Relaxed crystal structures

La3Ru2Ga2 (P21/m), relaxed in r2SCAN:
{"group": "P2_1/m", "cell": {"a": 5.869, "b": 13.53, "c": 12.55, "beta": 98.01}, "sites": [["La", "2e", 0.0502, 0.25, 0.0055], ["La", "2e", 0.1808, 0.25, 0.6878], ["La", "2e", 0.8152, 0.25, 0.3485], ["La", "4f", 0.2747, 0.5876, 0.2337], ["La", "4f", 0.3127, 0.0935, 0.4445], ["La", "4f", 0.4424, 0.594, 0.8948], ["Ru", "4f", 0.0709, 0.0834, 0.1865], ["Ru", "4f", 0.1512, 0.5872, 0.4817], ["Ru", "4f", 0.255, 0.0815, 0.8642], ["Ga", "2a", 0, 0, 0], ["Ga", "2e", 0.2722, 0.25, 0.2441], ["Ga", "2e", 0.5034, 0.25, 0.9072], ["Ga", "2e", 0.6642, 0.25, 0.5765], ["Ga", "4f", 0.1613, 0.0021, 0.6695]]}

MgRu5Ga6 (Immm), relaxed in r2SCAN:
{"group": "Immm", "cell": {"a": 4.267, "b": 6.152, "c": 12.691}, "sites": [["Mg", "2a", 0, 0, 0], ["Ru", "2d", 0.5, 0, 0.5], ["Ru", "4i", 0, 0, 0.3302], ["Ru", "4j", 0.5, 0, 0.1492], ["Ga", "4h", 0, 0.2217, 0.5], ["Ga", "8l", 0, 0.2646, 0.1753]]}

La2Zn3Ga5 (Ibam), relaxed in r2SCAN:
{"group": "Ibam", "cell": {"a": 10.486, "b": 12.245, "c": 6.112}, "sites": [["La", "8j", 0.2469, 0.3746, 0], ["Zn", "4a", 0, 0, 0.25], ["Zn", "8j", 0.1286, 0.6266, 0], ["Ga", "4b", 0.5, 0, 0.25], ["Ga", "8g", 0, 0.2459, 0.25], ["Ga", "8j", 0.1366, 0.121, 0]]}

LaHgGa (P63mc), relaxed in r2SCAN:
{"group": "P6_3mc", "cell": {"a": 4.719, "c": 7.855}, "sites": [["La", "2a", 0, 0, 0], ["Hg", "2b", "1/3", "2/3", 0.2207], ["Ga", "2b", "1/3", "2/3", 0.7952]]}

LaHgGa (P-6m2), relaxed in r2SCAN:
{"group": "P-6m2", "cell": {"a": 4.687, "c": 3.996}, "sites": [["La", "1a", 0, 0, 0], ["Hg", "1d", "1/3", "2/3", 0.5], ["Ga", "1f", "2/3", "1/3", 0.5]]}

Nd3Ru2Ga3 (Cmcm), relaxed in r2SCAN:
{"group": "Cmcm", "cell": {"a": 4.538, "b": 10.327, "c": 14.678}, "sites": [["Nd", "4c", 0, 0.0921, 0.25], ["Nd", "8f", 0, 0.4051, 0.1086], ["Ru", "8f", 0, 0.288, 0.5815], ["Ga", "4c", 0, 0.7826, 0.25], ["Ga", "8f", 0, 0.1163, 0.0429]]}

La2Zn3Ga5 (P-4m2), relaxed in r2SCAN:
{"group": "P-4m2", "cell": {"a": 4.299, "c": 10.6}, "sites": [["La", "2g", 0, 0.5, 0.751], ["Zn", "1a", 0, 0, 0], ["Zn", "1b", 0.5, 0.5, 0], ["Zn", "1c", 0.5, 0.5, 0.5], ["Ga", "1d", 0, 0, 0.5], ["Ga", "2g", 0, 0.5, 0.1299], ["Ga", "2g", 0, 0.5, 0.3652]]}

LaZnGa3 (I-4m2), relaxed in r2SCAN:
{"group": "I-4m2", "cell": {"a": 4.349, "c": 10.473}, "sites": [["La", "2a", 0, 0, 0], ["Zn", "2c", 0, 0.5, 0.25], ["Ga", "2d", 0, 0.5, 0.75], ["Ga", "4e", 0, 0, 0.3816]]}
